Relaxed point defects in CoHfO3 (R-3)

Each is one defect in a periodic cell, named by the atoms that it adds and removes. Nearby atoms may have rearranged, and its site needn't be the most stable one. Unless it was free, the lattice is the bulk crystal's, which may come from another functional.

One O vacancy (Co16Hf16O47, net moment 2 μB), relaxed in r2SCAN+U:
79
Lattice="5.3389 -9.2472 0 -16.0166 9.2472 0 5.3389 -3.0824 -9.3703" pbc="T T T"
Co 2.658 -4.657 -9.061
Co 5.354 -9.251 -9.028
Co -5.325 -0.007 -9.009
Co -8 4.619 -9.016
O 6.174 -7.536 -8.185
O 3.752 -6.195 -8.178
O 0.776 -4.774 -8.197
O -1.83 -2.908 -8.18
O 3.477 -2.926 -8.209
O 1.089 -1.571 -8.164
O -7.221 -0.152 -8.163
O -4.498 1.707 -8.173
O -6.928 3.041 -8.184
O -9.895 4.492 -8.17
O -4.257 -1.624 -8.122
O -1.897 -0.15 -8.142
Hf 0.018 -3.103 -7.351
Hf -7.999 1.546 -7.35
Hf -10.758 6.142 -7.4
Hf 2.671 -7.668 -7.336
Hf -2.616 -1.503 -6.76
Hf 8.003 -10.769 -6.704
Hf -0.018 -6.153 -6.705
Hf 5.383 -6.167 -6.704
O 7.244 -9.114 -5.875
O 4.276 -7.655 -5.88
O 1.841 -6.337 -5.889
O -0.728 -4.46 -5.905
O 4.601 -4.46 -5.89
O 1.626 -3.052 -5.893
O -6.139 -1.752 -5.904
O -0.815 -1.699 -5.897
O -3.422 0.117 -5.881
O -6.393 1.562 -5.893
O -8.828 2.87 -5.901
Co -2.813 -4.391 -5.103
Co 5.343 -9.238 -5.034
Co 2.676 -4.625 -5.031
Co -5.332 -0.014 -5.049
Co 0.002 -3.1 -4.353
Co -10.659 6.133 -4.359
Co -2.664 1.536 -4.33
Co -8.003 1.563 -4.348
O 3.501 -5.999 -3.488
O 1.072 -4.675 -3.492
O -1.872 -3.196 -3.495
O -4.504 -1.39 -3.53
O 0.835 -1.378 -3.497
O -6.937 -0.05 -3.504
O -1.597 -0.035 -3.491
O -9.911 1.4 -3.488
O -4.562 1.389 -3.493
O -7.156 3.2 -3.453
O -9.658 4.582 -3.488
O -12.588 6.018 -3.499
Hf -2.672 -1.549 -2.674
Hf -5.329 3.069 -2.655
Hf -13.345 7.695 -2.666
Hf -10.683 3.07 -2.642
Hf -7.998 4.602 -2.116
Hf 2.671 -4.625 -2.028
Hf -5.342 -0.015 -2.045
Hf 0.002 -0.014 -2.039
O 4.583 -7.59 -1.174
O 1.61 -6.132 -1.186
O -0.843 -4.815 -1.197
O -3.43 -2.963 -1.227
O 1.899 -2.95 -1.196
O -6.405 -1.518 -1.207
O -1.067 -1.51 -1.197
O -8.837 -0.18 -1.2
O -3.507 -0.185 -1.21
O -6.086 1.651 -1.175
O -9.067 3.115 -1.192
O -11.518 4.434 -1.182
Co -0.007 -3.1 -0.363
Co -8.002 1.526 -0.394
Co -2.672 1.534 -0.361
Co -10.662 6.148 -0.363
